Relaxed point defects in Mg2Pt6B (P4/mmm)

Each is one defect in a periodic cell, named by the atoms that it adds and removes. Nearby atoms may have rearranged, and its site needn't be the most stable one. Unless it was free, the lattice is the bulk crystal's, which may come from another functional.

One interstitial Mg atom (B8Mg17Pt48), relaxed in r2SCAN with the lattice free:
73
Lattice="-8.3501 0.0006 7.8714 0.0022 -8.2746 7.8743 16.7008 16.5487 -15.7436" pbc="T T T"
Pt 14.631 14.474 -13.615
Pt 14.66 12.402 -11.696
Pt 12.546 14.502 -11.736
Mg 12.483 12.466 -9.875
Pt 10.478 14.474 -9.877
Pt 14.26 10.346 -9.807
B 10.475 10.346 -7.874
Pt 10.542 8.253 -7.794
Pt 14.399 8.334 -7.828
Pt 8.379 10.346 -7.766
Pt 10.543 12.439 -7.794
Pt 12.5 10.346 -7.707
Mg 12.534 8.245 -5.757
Mg 8.369 8.271 -5.752
Mg 8.369 12.422 -5.752
Pt 6.28 6.218 -5.743
Pt 10.441 6.216 -5.745
Pt 6.302 10.346 -5.719
Pt 10.471 10.346 -5.736
Pt 8.401 10.346 -3.951
Pt 6.294 4.142 -3.89
Pt 10.482 4.16 -3.916
Pt 4.195 6.19 -3.864
Pt 8.369 6.191 -3.879
Pt 10.472 8.236 -3.909
Pt 4.235 10.347 -3.903
Pt 6.31 8.29 -3.825
Mg 8.391 4.063 -2.055
Mg 4.22 4.161 -2.007
Pt 2.127 6.219 -2.005
Pt 6.259 6.2 -2.007
Mg 8.402 7.925 -2.004
Mg 4.133 8.226 -2.003
B 1.888 2.072 -0.283
Pt 6.196 0.007 0.046
Pt 4.187 2.072 -0.002
Pt 6.196 4.136 0.046
Pt 8.373 5.938 -0.05
B 2.056 6.047 0.045
B 6.272 2.072 0.06
Pt 4.18 6.147 0.061
B 6.329 6.294 0.07
Pt 2.33 0.129 0.416
Pt 2.33 4.015 0.416
Pt 0.298 2.072 1.163
Pt 2.09 -2.072 2.127
Mg -0.037 -0.277 2.111
Pt -2.141 2.072 2.084
Mg -0.036 4.421 2.11
Mg 4.365 -0.086 2.182
Mg 4.365 4.23 2.182
Mg 2.394 2.072 2.383
Pt -4.039 2.072 3.912
Pt 0.01 2.072 3.859
Pt 2.121 -4.093 3.963
Pt 0.019 -2.047 3.993
Pt -2.056 0.002 3.982
Pt 2.132 -0.017 3.956
Pt -5.949 2.072 5.635
Mg 0.041 0.081 5.817
Pt -1.994 2.072 5.838
Pt 2.093 2.072 5.785
Mg 0.051 -3.782 5.868
Pt -2.092 -2.056 5.865
Mg -4.13 -0.017 5.865
Pt 0.012 -6.203 6.511
Pt 0.023 -1.794 7.822
B -1.586 -6.203 7.922
Pt -2.302 -4.19 7.915
B -2.022 -2.15 7.942
Pt -4.171 -2.003 7.933
B -6.295 -1.903 7.916
Mg -4.167 -4.101 9.987
